Relaxed surfaces of Mn (P4132)

Miller indices refer to the conventional cell with roughly a = 6.3 Å. A slab's termination, or an adsorbate's site, needn't be the most stable one. Unless it was free, the lattice is the bulk crystal's, which may come from another functional.

A (100) slab (Mn40), relaxed in RPBE with the first 16 atoms held:
40
Lattice="6.2527 0 0 0 6.3239 0 0 0 26.1335" pbc="T T F"
Mn 5.888 1.278 10.731
Mn 3.452 0.383 11.144
Mn 1.255 5.533 11.195
Mn 1.872 2.371 11.812
Mn 5.927 3.545 11.863
Mn 3.491 4.44 12.277
Mn 4.33 1.964 12.741
Mn 5.463 6.021 12.702
Mn 2.336 0.303 13.431
Mn 1.203 4.36 13.393
Mn 0.365 1.883 13.857
Mn 2.8 2.779 14.27
Mn 4.998 3.952 14.321
Mn 4.381 0.79 14.938
Mn 0.326 5.941 14.99
Mn 2.762 5.045 15.403
Mn 1.216 4.337 7.11
Mn 2.404 0.21 7.187
Mn 0.197 1.887 7.73
Mn 4.812 4.304 7.899
Mn 2.845 2.743 8.033
Mn 4.292 0.66 8.686
Mn 0.31 5.936 8.724
Mn 2.714 4.999 9.297
Mn 1.934 1.172 9.599
Mn 0.675 3.46 9.561
Mn 4.023 2.835 10.255
Mn 5.042 5.138 10.278
Mn 1.915 1.185 15.856
Mn 0.897 3.489 15.879
Mn 5.061 5.152 16.534
Mn 3.801 2.864 16.573
Mn 5.84 1.325 16.837
Mn 3.436 0.388 17.409
Mn 1.166 5.663 17.448
Mn 5.97 3.58 18.101
Mn 1.685 2.019 18.235
Mn 3.322 4.437 18.404
Mn 5.53 6.114 18.947
Mn 4.341 1.987 19.024

A (100) slab with H added as an adsorbate (HMn40, net moment 0.7 μB), relaxed in RPBE with the first 20 atoms held:
41
Lattice="6.2527 0 0 0 6.3239 0 0 0 26.1335" pbc="T T F"
Mn 2.404 0.21 5.937
Mn 1.216 4.337 5.86
Mn 0.197 1.887 6.48
Mn 4.812 4.304 6.649
Mn 2.845 2.743 6.783
Mn 4.292 0.66 7.436
Mn 0.31 5.936 7.474
Mn 2.714 4.999 8.047
Mn 1.934 1.172 8.349
Mn 0.675 3.46 8.311
Mn 4.023 2.835 9.005
Mn 5.042 5.138 9.028
Mn 5.888 1.278 9.481
Mn 3.452 0.383 9.894
Mn 1.255 5.533 9.945
Mn 1.872 2.371 10.562
Mn 5.927 3.545 10.613
Mn 3.491 4.44 11.027
Mn 4.33 1.964 11.491
Mn 5.463 6.021 11.452
Mn 1.196 4.353 12.14
Mn 2.321 0.313 12.176
Mn 0.381 1.893 12.629
Mn 2.799 2.776 12.995
Mn 5.016 3.919 13.12
Mn 4.37 0.824 13.658
Mn 0.31 5.929 13.697
Mn 2.775 5.084 14.091
Mn 1.912 1.19 14.604
Mn 0.945 3.506 14.634
Mn 3.772 2.88 15.272
Mn 5.05 5.164 15.279
Mn 5.834 1.346 15.536
Mn 3.441 0.388 16.13
Mn 1.156 5.7 16.166
Mn 5.97 3.596 16.801
Mn 1.696 2.034 16.988
Mn 3.281 4.41 17.107
Mn 4.352 2.026 17.669
Mn 5.539 6.149 17.673
H 2.875 2.921 18.221

A (100) slab with H added as an adsorbate (HMn40, net moment 0.9 μB), relaxed in RPBE with the first 20 atoms held:
41
Lattice="6.2527 0 0 0 6.3239 0 0 0 26.1335" pbc="T T F"
Mn 2.404 0.21 5.937
Mn 1.216 4.337 5.86
Mn 0.197 1.887 6.48
Mn 4.812 4.304 6.649
Mn 2.845 2.743 6.783
Mn 4.292 0.66 7.436
Mn 0.31 5.936 7.474
Mn 2.714 4.999 8.047
Mn 1.934 1.172 8.349
Mn 0.675 3.46 8.311
Mn 4.023 2.835 9.005
Mn 5.042 5.138 9.028
Mn 5.888 1.278 9.481
Mn 3.452 0.383 9.894
Mn 1.255 5.533 9.945
Mn 1.872 2.371 10.562
Mn 5.927 3.545 10.613
Mn 3.491 4.44 11.027
Mn 4.33 1.964 11.491
Mn 5.463 6.021 11.452
Mn 1.193 4.354 12.135
Mn 2.322 0.319 12.17
Mn 0.39 1.89 12.613
Mn 2.804 2.783 12.996
Mn 5.019 3.884 13.143
Mn 4.369 0.861 13.662
Mn 0.315 5.92 13.688
Mn 2.793 5.096 14.068
Mn 1.914 1.202 14.592
Mn 0.962 3.523 14.611
Mn 5.058 5.188 15.283
Mn 3.721 2.91 15.355
Mn 5.845 1.378 15.491
Mn 3.451 0.421 16.12
Mn 1.168 5.698 16.162
Mn 5.946 3.595 16.78
Mn 1.68 2.034 16.974
Mn 3.331 4.496 17.187
Mn 5.547 6.138 17.7
Mn 4.43 1.985 17.776
H 5.042 0.893 19.031

A (100) slab with Cl added as an adsorbate (ClMn40, net moment 0.6 μB), relaxed in RPBE with the first 20 atoms held:
41
Lattice="6.2527 0 0 0 6.3239 0 0 0 26.1335" pbc="T T F"
Mn 2.404 0.21 5.937
Mn 1.216 4.337 5.86
Mn 0.197 1.887 6.48
Mn 4.812 4.304 6.649
Mn 2.845 2.743 6.783
Mn 4.292 0.66 7.436
Mn 0.31 5.936 7.474
Mn 2.714 4.999 8.047
Mn 1.934 1.172 8.349
Mn 0.675 3.46 8.311
Mn 4.023 2.835 9.005
Mn 5.042 5.138 9.028
Mn 5.888 1.278 9.481
Mn 3.452 0.383 9.894
Mn 1.255 5.533 9.945
Mn 1.872 2.371 10.562
Mn 5.927 3.545 10.613
Mn 3.491 4.44 11.027
Mn 4.33 1.964 11.491
Mn 5.463 6.021 11.452
Mn 1.197 4.354 12.134
Mn 2.328 0.318 12.171
Mn 0.391 1.89 12.61
Mn 2.807 2.78 12.995
Mn 5.021 3.893 13.135
Mn 4.375 0.853 13.661
Mn 0.314 5.921 13.688
Mn 2.795 5.092 14.067
Mn 1.918 1.193 14.59
Mn 0.958 3.513 14.609
Mn 3.733 2.889 15.335
Mn 5.055 5.184 15.283
Mn 5.843 1.352 15.518
Mn 3.455 0.415 16.128
Mn 1.167 5.685 16.151
Mn 5.939 3.575 16.753
Mn 1.689 2.046 16.958
Mn 3.323 4.46 17.153
Mn 5.572 6.088 17.726
Mn 4.43 1.989 17.785
Cl 4.999 0.847 19.742

A (100) slab (Mn40, net moment 0.6 μB), relaxed in RPBE with the first 20 atoms held:
40
Lattice="6.2527 0 0 0 6.3239 0 0 0 26.1335" pbc="T T F"
Mn 2.404 0.21 5.937
Mn 1.216 4.337 5.86
Mn 0.197 1.887 6.48
Mn 4.812 4.304 6.649
Mn 2.845 2.743 6.783
Mn 4.292 0.66 7.436
Mn 0.31 5.936 7.474
Mn 2.714 4.999 8.047
Mn 1.934 1.172 8.349
Mn 0.675 3.46 8.311
Mn 4.023 2.835 9.005
Mn 5.042 5.138 9.028
Mn 5.888 1.278 9.481
Mn 3.452 0.383 9.894
Mn 1.255 5.533 9.945
Mn 1.872 2.371 10.562
Mn 5.927 3.545 10.613
Mn 3.491 4.44 11.027
Mn 4.33 1.964 11.491
Mn 5.463 6.021 11.452
Mn 1.198 4.354 12.134
Mn 2.327 0.319 12.17
Mn 0.389 1.89 12.616
Mn 2.803 2.781 12.994
Mn 5.026 3.882 13.14
Mn 4.372 0.857 13.662
Mn 0.313 5.927 13.683
Mn 2.799 5.095 14.061
Mn 1.917 1.201 14.59
Mn 0.966 3.52 14.621
Mn 3.723 2.904 15.336
Mn 5.058 5.173 15.261
Mn 5.839 1.379 15.51
Mn 3.449 0.412 16.127
Mn 1.174 5.69 16.136
Mn 5.954 3.61 16.79
Mn 1.666 2.024 16.986
Mn 3.327 4.492 17.174
Mn 5.582 6.161 17.645
Mn 4.361 2.006 17.741

A (100) slab with S added as an adsorbate (Mn40S, net moment 0.8 μB), relaxed in RPBE with the first 20 atoms held:
41
Lattice="6.2527 0 0 0 6.3239 0 0 0 26.1335" pbc="T T F"
Mn 2.404 0.21 5.937
Mn 1.216 4.337 5.86
Mn 0.197 1.887 6.48
Mn 4.812 4.304 6.649
Mn 2.845 2.743 6.783
Mn 4.292 0.66 7.436
Mn 0.31 5.936 7.474
Mn 2.714 4.999 8.047
Mn 1.934 1.172 8.349
Mn 0.675 3.46 8.311
Mn 4.023 2.835 9.005
Mn 5.042 5.138 9.028
Mn 5.888 1.278 9.481
Mn 3.452 0.383 9.894
Mn 1.255 5.533 9.945
Mn 1.872 2.371 10.562
Mn 5.927 3.545 10.613
Mn 3.491 4.44 11.027
Mn 4.33 1.964 11.491
Mn 5.463 6.021 11.452
Mn 1.2 4.357 12.136
Mn 2.329 0.314 12.176
Mn 0.387 1.89 12.615
Mn 2.805 2.786 13.007
Mn 5.022 3.898 13.121
Mn 4.373 0.844 13.668
Mn 0.319 5.937 13.694
Mn 2.789 5.08 14.096
Mn 1.925 1.197 14.595
Mn 0.928 3.511 14.623
Mn 5.062 5.147 15.248
Mn 3.775 2.897 15.358
Mn 5.826 1.361 15.581
Mn 3.452 0.378 16.133
Mn 1.163 5.701 16.144
Mn 6.093 3.611 16.872
Mn 1.705 1.983 16.975
Mn 3.279 4.468 17.191
Mn 5.497 6.087 17.701
Mn 4.382 1.992 17.795
S 4.893 4.076 18.865

A (100) slab with S added as an adsorbate (Mn40S, net moment 0.3 μB), relaxed in RPBE with the first 20 atoms held:
41
Lattice="6.2527 0 0 0 6.3239 0 0 0 26.1335" pbc="T T F"
Mn 2.404 0.21 5.937
Mn 1.216 4.337 5.86
Mn 0.197 1.887 6.48
Mn 4.812 4.304 6.649
Mn 2.845 2.743 6.783
Mn 4.292 0.66 7.436
Mn 0.31 5.936 7.474
Mn 2.714 4.999 8.047
Mn 1.934 1.172 8.349
Mn 0.675 3.46 8.311
Mn 4.023 2.835 9.005
Mn 5.042 5.138 9.028
Mn 5.888 1.278 9.481
Mn 3.452 0.383 9.894
Mn 1.255 5.533 9.945
Mn 1.872 2.371 10.562
Mn 5.927 3.545 10.613
Mn 3.491 4.44 11.027
Mn 4.33 1.964 11.491
Mn 5.463 6.021 11.452
Mn 1.202 4.355 12.135
Mn 2.334 0.317 12.174
Mn 0.382 1.889 12.625
Mn 2.8 2.782 13.001
Mn 5.006 3.917 13.112
Mn 4.369 0.833 13.674
Mn 0.319 5.936 13.707
Mn 2.773 5.082 14.102
Mn 1.911 1.194 14.621
Mn 0.899 3.509 14.598
Mn 3.769 2.892 15.296
Mn 5.063 5.15 15.254
Mn 5.842 1.358 15.581
Mn 3.465 0.425 16.163
Mn 1.199 5.674 16.189
Mn 5.816 3.56 16.809
Mn 1.706 2.166 16.939
Mn 3.331 4.475 17.1
Mn 5.505 6.05 17.684
Mn 4.311 1.977 17.808
S 1.215 4.321 18.175

A (100) slab with S added as an adsorbate (Mn40S, net moment 1.1 μB), relaxed in RPBE with the first 20 atoms held:
41
Lattice="6.2527 0 0 0 6.3239 0 0 0 26.1335" pbc="T T F"
Mn 2.404 0.21 5.937
Mn 1.216 4.337 5.86
Mn 0.197 1.887 6.48
Mn 4.812 4.304 6.649
Mn 2.845 2.743 6.783
Mn 4.292 0.66 7.436
Mn 0.31 5.936 7.474
Mn 2.714 4.999 8.047
Mn 1.934 1.172 8.349
Mn 0.675 3.46 8.311
Mn 4.023 2.835 9.005
Mn 5.042 5.138 9.028
Mn 5.888 1.278 9.481
Mn 3.452 0.383 9.894
Mn 1.255 5.533 9.945
Mn 1.872 2.371 10.562
Mn 5.927 3.545 10.613
Mn 3.491 4.44 11.027
Mn 4.33 1.964 11.491
Mn 5.463 6.021 11.452
Mn 1.192 4.352 12.134
Mn 2.325 0.32 12.171
Mn 0.389 1.887 12.62
Mn 2.801 2.777 12.998
Mn 5.024 3.892 13.13
Mn 4.37 0.856 13.668
Mn 0.317 5.92 13.682
Mn 2.795 5.1 14.064
Mn 1.909 1.204 14.616
Mn 0.956 3.512 14.618
Mn 3.744 2.908 15.318
Mn 5.05 5.164 15.287
Mn 5.853 1.358 15.492
Mn 3.471 0.412 16.139
Mn 1.198 5.685 16.13
Mn 5.996 3.585 16.782
Mn 1.648 1.964 17.118
Mn 3.368 4.465 17.245
Mn 5.619 6.202 17.644
Mn 4.396 2.011 17.686
S 2.793 2.934 18.943

A (100) slab with C added as an adsorbate (CMn40, net moment 1.8 μB), relaxed in RPBE with the first 20 atoms held:
41
Lattice="6.2527 0 0 0 6.3239 0 0 0 26.1335" pbc="T T F"
Mn 2.404 0.21 5.937
Mn 1.216 4.337 5.86
Mn 0.197 1.887 6.48
Mn 4.812 4.304 6.649
Mn 2.845 2.743 6.783
Mn 4.292 0.66 7.436
Mn 0.31 5.936 7.474
Mn 2.714 4.999 8.047
Mn 1.934 1.172 8.349
Mn 0.675 3.46 8.311
Mn 4.023 2.835 9.005
Mn 5.042 5.138 9.028
Mn 5.888 1.278 9.481
Mn 3.452 0.383 9.894
Mn 1.255 5.533 9.945
Mn 1.872 2.371 10.562
Mn 5.927 3.545 10.613
Mn 3.491 4.44 11.027
Mn 4.33 1.964 11.491
Mn 5.463 6.021 11.452
Mn 1.195 4.348 12.149
Mn 2.324 0.32 12.162
Mn 0.385 1.896 12.634
Mn 2.79 2.792 12.981
Mn 5.025 3.902 13.142
Mn 4.36 0.835 13.644
Mn 0.328 5.929 13.699
Mn 2.803 5.097 14.061
Mn 1.902 1.179 14.586
Mn 1.01 3.539 14.709
Mn 5.06 5.177 15.242
Mn 3.753 2.873 15.273
Mn 5.802 1.393 15.517
Mn 3.42 0.399 16.131
Mn 1.16 5.668 16.16
Mn 5.783 3.554 16.773
Mn 1.646 1.987 16.917
C 1.417 3.929 16.904
Mn 3.29 4.464 17.048
Mn 5.534 6.16 17.622
Mn 4.256 1.998 17.761

A (100) slab with O added as an adsorbate (Mn40O, net moment 1.2 μB), relaxed in RPBE with the first 20 atoms held:
41
Lattice="6.2527 0 0 0 6.3239 0 0 0 26.1335" pbc="T T F"
Mn 2.404 0.21 5.937
Mn 1.216 4.337 5.86
Mn 0.197 1.887 6.48
Mn 4.812 4.304 6.649
Mn 2.845 2.743 6.783
Mn 4.292 0.66 7.436
Mn 0.31 5.936 7.474
Mn 2.714 4.999 8.047
Mn 1.934 1.172 8.349
Mn 0.675 3.46 8.311
Mn 4.023 2.835 9.005
Mn 5.042 5.138 9.028
Mn 5.888 1.278 9.481
Mn 3.452 0.383 9.894
Mn 1.255 5.533 9.945
Mn 1.872 2.371 10.562
Mn 5.927 3.545 10.613
Mn 3.491 4.44 11.027
Mn 4.33 1.964 11.491
Mn 5.463 6.021 11.452
Mn 1.194 4.353 12.137
Mn 2.324 0.316 12.177
Mn 0.385 1.889 12.628
Mn 2.802 2.772 13
Mn 5.024 3.916 13.11
Mn 4.374 0.829 13.663
Mn 0.319 5.915 13.698
Mn 2.786 5.088 14.074
Mn 1.904 1.194 14.627
Mn 0.947 3.503 14.63
Mn 3.789 2.89 15.279
Mn 5.048 5.159 15.296
Mn 5.864 1.341 15.52
Mn 3.466 0.39 16.129
Mn 1.193 5.671 16.167
Mn 5.991 3.564 16.795
Mn 1.654 1.976 17.166
Mn 3.354 4.418 17.241
Mn 4.337 2.019 17.657
Mn 5.586 6.198 17.669
O 2.898 2.874 18.417

A (111) slab (Mn60, net moment 1.6 μB), relaxed in r2SCAN with the first 24 atoms held:
60
Lattice="9.2696 0 0 -4.6348 8.1033 0 0 0 25.198" pbc="T T F"
Mn 5.189 0.162 10.438
Mn 2.328 3.265 10.436
Mn 6.398 4.226 10.454
Mn 4.625 2.54 10.942
Mn 7.284 1.79 11.107
Mn 3.975 5.245 11.144
Mn 2.65 0.597 11.18
Mn 4.625 7.951 11.345
Mn 0.554 2.225 11.849
Mn -2.872 6.265 11.833
Mn 2.328 7.225 11.851
Mn -1.159 4.168 12.504
Mn 1.47 4.773 12.48
Mn -0.332 6.811 12.497
Mn 5.482 1.102 13.025
Mn 2.977 2.519 13.044
Mn 5.482 3.936 13.064
Mn 1.47 0.265 13.609
Mn 8.111 0.87 13.585
Mn 4.303 6.331 13.592
Mn 0.554 2.813 14.239
Mn -2.307 5.916 14.238
Mn 1.763 6.877 14.256
Mn -0.01 5.191 14.744
Mn 8.743 0.215 7.282
Mn -0.687 2.789 7.3
Mn -2.137 7.429 7.371
Mn 0.032 5.326 7.458
Mn 2.788 5.933 7.607
Mn 1.921 3.447 7.888
Mn 0.73 7.723 7.891
Mn -2.399 4.634 7.959
Mn 6.235 2.108 8.681
Mn 3.545 1.468 8.777
Mn 4.345 4.035 8.784
Mn 5.33 6.478 9.066
Mn 0.845 1.249 9.231
Mn 2.967 7.909 9.394
Mn -0.358 3.666 9.734
Mn -1.187 6.379 9.722
Mn 1.417 5.678 9.81
Mn 2.628 4.439 14.93
Mn -0.645 7.856 14.993
Mn 7.284 3.296 15.065
Mn 4.615 2.49 15.17
Mn 6.423 0.833 15.674
Mn 2.32 1.784 15.734
Mn 5.152 4.899 15.723
Mn -0.315 1.353 16.208
Mn 3.521 6.86 16.198
Mn -3.205 7.484 16.166
Mn 0.688 3.696 16.787
Mn -1.656 5.465 16.818
Mn 1.067 6.557 16.851
Mn 4.273 0.751 17.393
Mn 3.405 3.581 17.424
Mn 6.057 2.983 17.493
Mn 7.172 0.481 18.092
Mn 1.617 1.332 18.11
Mn 5.009 5.889 18.149

A (111) slab (Mn60, net moment 1.7 μB), relaxed in r2SCAN with the first 20 atoms held:
60
Lattice="9.2696 0 0 -4.6348 8.1033 0 0 0 25.0564" pbc="T T F"
Mn 5.189 0.162 10.943
Mn 2.328 3.265 10.942
Mn 6.398 4.226 10.96
Mn 4.625 2.54 11.448
Mn 7.284 1.79 11.613
Mn 3.975 5.245 11.649
Mn 2.65 0.597 11.685
Mn 4.625 7.951 11.851
Mn -2.872 6.265 12.339
Mn 0.554 2.225 12.355
Mn 2.328 7.225 12.357
Mn -1.159 4.168 13.009
Mn 1.47 4.773 12.986
Mn -0.332 6.811 13.003
Mn 5.482 1.102 13.531
Mn 2.977 2.519 13.55
Mn 5.482 3.936 13.57
Mn 1.47 0.265 14.115
Mn 8.111 0.87 14.091
Mn 4.303 6.331 14.098
Mn 5.134 5.487 6.99
Mn 6.836 0.638 7.076
Mn 1.794 1.441 7.062
Mn 4.609 7.956 7.735
Mn -0.668 2.526 7.814
Mn -2.002 7.153 7.793
Mn -0.018 5.219 7.94
Mn 2.663 6.088 7.967
Mn 1.85 3.614 8.518
Mn 0.525 7.614 8.548
Mn -2.345 4.512 8.552
Mn 3.479 1.484 9.163
Mn 6.063 2.143 9.169
Mn 4.284 4.145 9.234
Mn 5.458 6.51 9.71
Mn 2.968 8.013 9.735
Mn 0.871 1.274 9.753
Mn -0.335 3.655 10.256
Mn 1.452 5.721 10.322
Mn -1.169 6.306 10.282
Mn 0.534 2.826 14.724
Mn 1.791 6.87 14.732
Mn -2.315 5.962 14.769
Mn 0.013 5.208 15.198
Mn 2.665 4.458 15.405
Mn 7.321 3.307 15.537
Mn -0.648 7.851 15.495
Mn 4.662 2.502 15.703
Mn 6.457 0.768 16.187
Mn 2.279 1.833 16.175
Mn 5.194 4.935 16.236
Mn -0.388 1.413 16.821
Mn 3.547 6.837 16.76
Mn -3.143 7.597 16.859
Mn 0.754 3.741 17.282
Mn -1.524 5.401 17.315
Mn 1.012 6.495 17.295
Mn 4.218 0.758 17.794
Mn 3.466 3.669 17.828
Mn 6.24 2.889 17.88

A (100) slab (Mn40), relaxed in r2SCAN with the first 16 atoms held:
40
Lattice="6.5546 0 0 0 6.647 0 0 0 26.6613" pbc="T T F"
Mn 0.364 1.982 10.858
Mn 2.893 2.935 11.293
Mn 5.269 4.154 11.339
Mn 4.563 0.831 12.045
Mn 0.385 6.258 12.091
Mn 2.913 5.306 12.526
Mn 2.038 1.273 12.946
Mn 0.805 3.644 12.967
Mn 4.082 3.003 13.695
Mn 5.315 5.374 13.715
Mn 6.191 1.341 14.135
Mn 3.662 0.389 14.57
Mn 1.286 5.816 14.616
Mn 1.992 2.493 15.322
Mn 6.17 3.712 15.368
Mn 3.641 4.665 15.803
Mn 5.37 5.375 7.064
Mn 3.989 3.098 7.23
Mn 6.329 1.279 7.631
Mn 3.569 0.4 7.979
Mn 1.403 5.52 7.999
Mn 2.012 2.567 8.793
Mn 6.195 3.686 8.775
Mn 3.706 4.713 9.306
Mn 4.51 2.055 9.638
Mn 5.8 6.325 9.654
Mn 2.417 0.335 10.38
Mn 1.265 4.59 10.444
Mn 4.542 2.057 16.217
Mn 5.694 6.312 16.281
Mn 2.523 0.322 17.008
Mn 1.232 4.592 17.023
Mn 0.429 1.934 17.355
Mn 2.917 2.962 17.886
Mn 5.29 4.079 17.869
Mn 4.68 1.127 18.662
Mn 0.291 6.247 18.683
Mn 3.052 5.368 19.03
Mn 0.712 3.549 19.431
Mn 2.092 1.272 19.597

A (110) slab (Mn60), relaxed in r2SCAN:
60
Lattice="6.5546 0 0 0 9.3352 0 0 0 28.3494" pbc="T T F"
Mn 5.97 2.905 7.101
Mn 4.039 8.151 7.673
Mn 3.706 1.614 8.049
Mn 4.593 5.249 8.062
Mn 1.902 6.394 8.162
Mn 6.202 0.417 8.26
Mn 1.292 2.208 8.905
Mn 0.4 4.544 8.915
Mn 6.13 7.23 9.084
Mn 2.002 8.92 9.157
Mn 5.261 2.626 9.805
Mn 2.875 4.212 9.929
Mn 3.613 6.866 10.071
Mn 4.528 9.237 10.11
Mn 2.915 1.687 10.692
Mn 5.288 5.103 10.698
Mn 0.344 0.694 11.003
Mn 1.254 6.078 10.972
Mn 0.789 3.361 11.378
Mn 5.722 7.561 11.793
Mn 2.463 8.537 11.854
Mn 4.074 3.408 12.354
Mn 4.544 0.708 12.669
Mn 3.609 6.074 12.657
Mn 2.018 1.659 13.013
Mn 6.151 5.091 13.024
Mn 1.219 6.864 13.541
Mn 0.362 9.216 13.547
Mn 6.17 2.543 13.824
Mn 1.969 4.191 13.855
Mn 5.246 7.185 14.497
Mn 2.893 8.832 14.527
Mn 3.639 2.16 14.805
Mn 4.496 4.512 14.811
Mn 5.296 0.382 15.338
Mn 2.873 6.284 15.327
Mn 1.267 1.333 15.682
Mn 0.332 5.302 15.695
Mn 0.797 7.968 15.997
Mn 5.74 2.839 16.498
Mn 2.444 3.815 16.559
Mn 4.066 8.015 16.974
Mn 3.621 1.347 17.349
Mn 4.53 5.298 17.38
Mn 6.192 0.354 17.66
Mn 2.011 6.273 17.653
Mn 1.25 2.139 18.242
Mn 0.336 4.509 18.281
Mn 6.151 7.164 18.422
Mn 1.983 8.75 18.547
Mn 5.279 2.455 19.195
Mn 2.852 4.146 19.268
Mn 3.677 6.832 19.436
Mn 4.569 9.168 19.446
Mn 2.924 1.624 20.091
Mn 5.179 4.982 20.189
Mn 0.428 0.426 20.303
Mn 1.315 6.127 20.29
Mn 0.762 3.225 20.679
Mn 2.693 8.471 21.251

A (210) slab (Mn80), relaxed in r2SCAN with the first 30 atoms held:
80
Lattice="6.5546 0 0 0 14.8221 0 0 0 26.1392" pbc="T T F"
Mn 5.269 0.507 10.916
Mn 5.75 10.586 11.415
Mn 0.364 13.168 11.445
Mn 2.893 14.215 11.414
Mn 2.913 2.064 11.471
Mn 6.191 5.182 11.729
Mn 6.17 7.854 11.786
Mn 3.641 8.9 11.755
Mn 2.472 11.483 11.785
Mn 1.992 6.74 12.284
Mn 5.315 2.651 12.508
Mn 3.662 4.52 12.54
Mn 0.805 0.769 12.601
Mn 1.24 9.365 12.852
Mn 4.563 12.66 13.019
Mn 1.286 3.446 13.12
Mn 4.517 6.741 13.288
Mn 4.082 0.516 13.538
Mn 0.385 11.587 13.599
Mn 2.038 13.455 13.631
Mn 5.269 9.367 13.855
Mn 5.75 4.624 14.355
Mn 0.364 7.206 14.385
Mn 2.893 8.253 14.353
Mn 2.913 10.925 14.411
Mn 6.17 1.892 14.725
Mn 3.641 2.938 14.694
Mn 2.472 5.521 14.724
Mn 6.191 14.042 14.668
Mn 1.992 0.778 15.223
Mn 4.593 9.562 7.22
Mn 4.646 3.865 7.401
Mn 0.501 8.477 7.657
Mn 1.928 10.589 7.661
Mn 4.056 12.392 7.694
Mn 5.19 6.473 7.986
Mn 5.703 1.708 8.443
Mn 2.786 5.443 8.438
Mn 0.366 4.322 8.607
Mn 6.16 11.103 8.728
Mn 6.208 13.763 8.738
Mn 3.678 0.016 8.841
Mn 2.477 2.631 8.773
Mn 2.836 8.025 8.754
Mn 1.994 12.652 9.356
Mn 5.289 8.571 9.533
Mn 3.63 10.484 9.615
Mn 0.724 6.722 9.702
Mn 1.283 0.499 9.872
Mn 4.528 3.823 10.043
Mn 1.249 9.425 10.176
Mn 4.539 12.706 10.35
Mn 0.382 2.712 10.639
Mn 4.116 6.459 10.631
Mn 2.035 4.604 10.701
Mn 5.312 11.502 15.438
Mn 0.839 9.648 15.508
Mn 3.659 13.395 15.5
Mn 1.262 3.401 15.789
Mn 4.527 6.682 15.963
Mn 1.251 12.284 16.096
Mn 4.56 0.785 16.267
Mn 4.001 9.385 16.437
Mn 0.353 5.622 16.524
Mn 2.012 7.536 16.607
Mn 5.271 3.454 16.783
Mn 0.401 1.269 17.299
Mn 2.931 2.344 17.401
Mn 2.883 5.004 17.411
Mn 6.113 8.081 17.385
Mn 5.755 13.475 17.366
Mn 3.643 11.785 17.532
Mn 6.063 10.664 17.701
Mn 2.425 14.398 17.696
Mn 1.913 9.633 18.153
Mn 0.779 3.714 18.445
Mn 5.205 5.517 18.477
Mn 3.778 7.629 18.482
Mn 1.369 12.241 18.738
Mn 1.315 6.545 18.919

A (211) slab (Mn80, net moment 2.3 μB), relaxed in r2SCAN with the first 31 atoms held:
80
Lattice="9.3352 0 0 0.1308 11.4057 0 0 0 24.6994" pbc="T T F"
Mn 8.854 11.124 10.515
Mn 1.091 1.778 10.575
Mn 7.762 2.305 10.744
Mn 6.697 9.364 10.681
Mn 3.173 6.125 10.94
Mn 2.055 10.467 11.033
Mn 5.878 6.688 11.132
Mn 4.143 8.732 11.15
Mn 0.311 4.221 11.414
Mn 4.726 11.135 11.483
Mn 8.542 6.667 11.685
Mn 2.848 3.51 11.857
Mn 6.939 0.212 12.188
Mn 5.302 2.334 12.151
Mn 6.975 4.417 12.195
Mn 1.667 7.981 12.191
Mn 2.825 1.101 12.504
Mn 8.528 9.374 12.663
Mn 0.271 0.445 12.939
Mn 4.631 4.917 12.889
Mn 4.121 7.305 13.197
Mn 5.824 9.364 13.257
Mn 1.964 5.544 13.363
Mn 3.16 9.891 13.426
Mn 7.776 2.305 13.622
Mn 6.658 6.647 13.715
Mn 1.145 2.868 13.814
Mn 8.745 4.912 13.832
Mn 4.913 0.401 14.096
Mn 9.328 7.315 14.165
Mn 3.809 2.848 14.367
Mn 2.963 8.848 7.048
Mn 8.539 5.497 7.399
Mn 4.916 0.97 7.526
Mn 0.443 8.045 7.583
Mn 4.18 3.508 7.794
Mn 2.166 1.593 8.025
Mn 5.637 5.721 8.001
Mn 2.966 6.129 7.995
Mn 8.737 1.021 8.282
Mn 6.673 2.967 8.272
Mn 7.79 9.916 8.262
Mn 1.215 10.432 8.492
Mn 9.346 3.45 8.798
Mn 5.048 8.114 8.781
Mn 3.88 10.518 8.956
Mn 7.529 7.392 9.146
Mn 2.343 4.004 9.438
Mn 0.668 6.162 9.499
Mn 2.411 8.228 9.49
Mn 6.262 0.418 9.61
Mn 7.53 4.918 9.774
Mn 3.821 1.778 9.995
Mn 9.35 8.722 10.212
Mn 5.015 4.229 10.29
Mn 7.573 11.122 14.524
Mn 0.687 9.948 14.817
Mn 2.263 0.571 14.853
Mn 6.29 4.186 14.935
Mn 2.323 7.793 14.935
Mn 7.574 8.689 15.227
Mn 3.832 5.569 15.256
Mn 9.225 1.098 15.621
Mn 5.012 8.065 15.577
Mn 8.739 3.501 15.896
Mn 1.15 5.52 16.002
Mn 7.916 6.097 16.07
Mn 6.577 1.733 16.156
Mn 3.165 9.824 16.26
Mn 1.926 2.753 16.377
Mn 5.864 10.428 16.403
Mn 4.059 1.04 16.58
Mn 0.401 8.127 16.796
Mn 4.424 3.586 16.853
Mn 8.379 10.538 17.016
Mn 5.491 6.056 17.12
Mn 3.117 7.19 17.325
Mn 1.483 0.126 17.375
Mn 7.001 8.112 17.601
Mn 7.026 4.031 17.724
